Relaxed structures: P63/mmc La(0001) on P63/mmc CuS(0001)

1 cell of La(0001) on 1 of CuS(0001), with [2-1-10] along [11-20]; the film is strained by +0.1% and +0.1% in the plane and +0.0% along its normal. The learned potential PET-MAD placed the film on the substrate, for up to three pairs of terminations. DFT then relaxed up to 6 Å on each side of the interface, with the rest of the substrate held and the rest of the film rigid, and the same atoms of each slab alone.

The interface (6 Cu, 4 La and 6 S atoms), relaxed in r2SCAN+rVV10:
16
Lattice="3.755 0 0 -1.8775 3.2519 0 0 0 38.4" pbc="T T F"
Cu -0.006 2.163 6.841
S 1.871 1.079 6.856
Cu 1.881 1.081 9.132
S 1.879 3.248 9.872
S 0 0 11.97
Cu 0 2.168 12.665
Cu 1.877 1.084 14.988
S 0 2.168 14.988
Cu 0.064 2.253 17.426
S 0.06 0.087 18.06
Cu 0.075 0.126 20.291
S 0.072 2.291 21.079
La 1.935 1.223 22.928
La -0.124 0.476 25.888
La 1.616 1.89 28.955
La -0.269 0.811 31.72

The slab of P63/mmc CuS(0001) alone (6 Cu and 6 S atoms), relaxed in r2SCAN+rVV10:
12
Lattice="3.755 0 0 -1.8775 3.2519 0 0 0 26.88" pbc="T T F"
S 1.871 1.079 6.695
Cu -0.006 2.163 6.68
Cu 1.881 1.081 8.971
S 1.879 3.248 9.711
S 0 0 11.808
Cu 0 2.168 12.503
Cu 1.877 1.084 14.827
S 0 2.168 14.827
Cu 0.001 2.166 17.117
S 1.876 3.251 17.841
S -1.86 3.241 20.013
Cu 1.889 1.077 20.215

The strained slab of P63/mmc La(0001) alone (4 La atoms), relaxed in r2SCAN+rVV10:
4
Lattice="3.755 0 0 -1.8775 3.2519 0 0 0 21.6" pbc="T T F"
La 1.66 2.148 6.266
La -0.195 1.049 9.086
La 1.68 2.155 12.295
La -0.205 1.076 15.06

The interface (6 Cu, 4 La and 6 S atoms), relaxed in r2SCAN+rVV10:
16
Lattice="3.755 0 0 -1.8775 3.2519 0 0 0 38.4" pbc="T T F"
Cu -0.025 2.156 7.227
S 1.853 3.238 7.425
S 3.732 0.001 9.612
Cu 1.853 1.084 10.299
S 1.877 1.084 12.607
Cu 0 2.168 12.607
Cu 1.877 1.084 14.93
S 0 0 15.625
S 0.014 0.011 17.742
Cu 0.027 2.182 18.445
Cu 1.621 0.929 20.285
S -0.255 2.017 20.794
La 1.627 3.07 22.872
La -0.257 3.051 25.81
La -0.36 1.039 28.823
La 1.509 2.119 31.588

The slab of P63/mmc CuS(0001) alone (6 Cu and 6 S atoms), relaxed in r2SCAN+rVV10:
12
Lattice="3.755 0 0 -1.8775 3.2519 0 0 0 26.88" pbc="T T F"
Cu -0.025 2.156 6.678
S 1.853 3.238 6.876
S 3.732 0.001 9.063
Cu 1.853 1.084 9.75
S 1.877 1.084 12.058
Cu 0 2.168 12.058
Cu 1.877 1.084 14.381
S 0 0 15.076
S 3.748 0.004 17.17
Cu 0.001 2.168 17.936
Cu 1.887 1.079 20.185
S 0.01 2.162 20.209
